Relaxed structures: Fm-3m SrO(100) on P4/nmm SnO(001)

1 cell of SrO(100) on 1 of SnO(001), with [01-1] along [100]; the film is strained by +4.3% and +4.3% in the plane and −1.9% along its normal. The learned potential PET-MAD placed the film on the substrate, for up to three pairs of terminations. DFT then relaxed up to 6 Å on each side of the interface, with the rest of the substrate held and the rest of the film rigid, and the same atoms of each slab alone.

The strained slab of Fm-3m SrO(100) alone (7 O and 7 Sr atoms), relaxed in r2SCAN+rVV10:
14
Lattice="3.7972 0 0 0 3.7972 0 0 0 28.8" pbc="T T F"
O 3.788 1.86 6.92
Sr 1.889 3.762 6.872
O 1.889 3.761 9.331
Sr 3.788 1.863 9.355
O 3.788 1.863 11.877
Sr 1.89 3.762 11.877
Sr 3.788 1.863 14.401
O 1.89 3.762 14.401
O 3.788 1.863 16.925
Sr 1.89 3.762 16.925
Sr 3.791 1.867 19.456
O 1.884 3.76 19.463
O 3.786 1.854 21.89
Sr 1.888 3.763 21.94
